Relaxed crystal structures

Hf5Rh2B12 (R-3m), relaxed in r2SCAN:
{"group": "R-3m", "cell": {"a": 3.149, "c": 66.136}, "sites": [["Hf", "3a", 0, 0, 0], ["Hf", "6c", 0, 0, 0.0525], ["Hf", "6c", 0, 0, 0.1053], ["Rh", "6c", 0, 0, 0.1504], ["B", "6c", 0, 0, 0.3596], ["B", "6c", 0, 0, 0.3071], ["B", "6c", 0, 0, 0.4121], ["B", "6c", 0, 0, 0.2545], ["B", "6c", 0, 0, 0.4639], ["B", "6c", 0, 0, 0.2022]]}

Hf3RhB5 (Cmcm), relaxed in r2SCAN:
{"group": "Cmcm", "cell": {"a": 3.469, "b": 36.265, "c": 3.143}, "sites": [["Hf", "4c", 0, 0.0374, 0.25], ["Hf", "4c", 0, 0.8874, 0.25], ["Hf", "4c", 0, 0.1894, 0.25], ["Rh", "4c", 0, 0.2727, 0.25], ["B", "4c", 0, 0.4874, 0.25], ["B", "4c", 0, 0.5876, 0.25], ["B", "4c", 0, 0.4375, 0.25], ["B", "4c", 0, 0.3375, 0.25], ["B", "4c", 0, 0.6375, 0.25]]}

Hf3RhB4 (Pmmm), relaxed in r2SCAN:
{"group": "Pmmm", "cell": {"a": 3.478, "b": 3.141, "c": 8.58}, "sites": [["Hf", "1e", 0, 0.5, 0], ["Hf", "2q", 0, 0, 0.312], ["Rh", "1h", 0.5, 0.5, 0.5], ["B", "2t", 0.5, 0.5, 0.2143], ["B", "2s", 0.5, 0, 0.1065]]}

Hf7Rh2B10 (Cmmm), relaxed in r2SCAN:
{"group": "Cmmm", "cell": {"a": 3.145, "b": 39.738, "c": 3.474}, "sites": [["Hf", "2a", 0, 0, 0], ["Hf", "4i", 0, 0.0801, 0], ["Hf", "4i", 0, 0.3528, 0], ["Hf", "4i", 0, 0.2156, 0], ["Rh", "4j", 0, 0.4616, 0.5], ["B", "4j", 0, 0.3987, 0.5], ["B", "4j", 0, 0.1244, 0.5], ["B", "4j", 0, 0.1703, 0.5], ["B", "4j", 0, 0.3069, 0.5], ["B", "4j", 0, 0.2613, 0.5]]}

Hf7Rh2B11 (Cmcm), relaxed in r2SCAN:
{"group": "Cmcm", "cell": {"a": 3.472, "b": 81.306, "c": 3.143}, "sites": [["Hf", "4c", 0, 0.0167, 0.25], ["Hf", "4c", 0, 0.9499, 0.25], ["Hf", "4c", 0, 0.0835, 0.25], ["Hf", "4c", 0, 0.883, 0.25], ["Hf", "4c", 0, 0.1506, 0.25], ["Hf", "4c", 0, 0.8164, 0.25], ["Hf", "4c", 0, 0.776, 0.25], ["Rh", "4c", 0, 0.7032, 0.25], ["Rh", "4c", 0, 0.7391, 0.25], ["B", "4c", 0, 0.4944, 0.25], ["B", "4c", 0, 0.539, 0.25], ["B", "4c", 0, 0.4721, 0.25], ["B", "4c", 0, 0.4276, 0.25], ["B", "4c", 0, 0.5613, 0.25], ["B", "4c", 0, 0.6058, 0.25], ["B", "4c", 0, 0.4053, 0.25], ["B", "4c", 0, 0.3608, 0.25], ["B", "4c", 0, 0.6281, 0.25], ["B", "4c", 0, 0.6728, 0.25], ["B", "4c", 0, 0.3383, 0.25]]}

Hf7Rh2B11 (Pmmm), relaxed in r2SCAN:
{"group": "Pmmm", "cell": {"a": 3.476, "b": 3.143, "c": 81.212}, "sites": [["Hf", "1a", 0, 0, 0], ["Hf", "2r", 0, 0.5, 0.0334], ["Hf", "2q", 0, 0, 0.0669], ["Hf", "2r", 0, 0.5, 0.1003], ["Hf", "2q", 0, 0, 0.1338], ["Hf", "2r", 0, 0.5, 0.1672], ["Hf", "2q", 0, 0, 0.2007], ["Hf", "2r", 0, 0.5, 0.2341], ["Hf", "2q", 0, 0, 0.2675], ["Hf", "2r", 0, 0.5, 0.3011], ["Hf", "2q", 0, 0, 0.3346], ["Hf", "2r", 0, 0.5, 0.3677], ["Hf", "2r", 0, 0.5, 0.4082], ["Hf", "2s", 0.5, 0, 0.4599], ["Hf", "1d", 0.5, 0, 0.5], ["Rh", "2s", 0.5, 0, 0.3873], ["Rh", "2s", 0.5, 0, 0.4233], ["Rh", "2r", 0, 0.5, 0.445], ["Rh", "2r", 0, 0.5, 0.4813], ["B", "2s", 0.5, 0, 0.0223], ["B", "2s", 0.5, 0, 0.0446], ["B", "2s", 0.5, 0, 0.0892], ["B", "2s", 0.5, 0, 0.1115], ["B", "2s", 0.5, 0, 0.1561], ["B", "2s", 0.5, 0, 0.1784], ["B", "2s", 0.5, 0, 0.223], ["B", "2s", 0.5, 0, 0.2453], ["B", "2s", 0.5, 0, 0.2899], ["B", "2s", 0.5, 0, 0.3121], ["B", "2s", 0.5, 0, 0.3569], ["B", "2t", 0.5, 0.5, 0.0111], ["B", "2t", 0.5, 0.5, 0.0557], ["B", "2t", 0.5, 0.5, 0.078], ["B", "2t", 0.5, 0.5, 0.1226], ["B", "2t", 0.5, 0.5, 0.1449], ["B", "2t", 0.5, 0.5, 0.1895], ["B", "2t", 0.5, 0.5, 0.2118], ["B", "2t", 0.5, 0.5, 0.2564], ["B", "2t", 0.5, 0.5, 0.2787], ["B", "2t", 0.5, 0.5, 0.3233], ["B", "2t", 0.5, 0.5, 0.3457]]}

Hf7Rh2B11 (P-3m1), relaxed in r2SCAN:
{"group": "P-3m1", "cell": {"a": 3.138, "c": 52.555}, "sites": [["Hf", "2c", 0, 0, 0.0331], ["Hf", "2c", 0, 0, 0.0993], ["Hf", "2c", 0, 0, 0.1656], ["Hf", "2c", 0, 0, 0.2317], ["Hf", "2c", 0, 0, 0.2979], ["Hf", "2c", 0, 0, 0.3641], ["Hf", "2c", 0, 0, 0.443], ["Rh", "2d", "1/3", "2/3", 0.4045], ["Rh", "2d", "1/3", "2/3", 0.5214], ["B", "2d", "1/3", "2/3", 0], ["B", "2d", "1/3", "2/3", 0.0662], ["B", "2d", "1/3", "2/3", 0.9338], ["B", "2d", "1/3", "2/3", 0.1324], ["B", "2d", "1/3", "2/3", 0.8675], ["B", "2d", "1/3", "2/3", 0.1986], ["B", "2d", "1/3", "2/3", 0.8013], ["B", "2d", "1/3", "2/3", 0.2648], ["B", "2d", "1/3", "2/3", 0.735], ["B", "2d", "1/3", "2/3", 0.331], ["B", "2d", "1/3", "2/3", 0.6685]]}
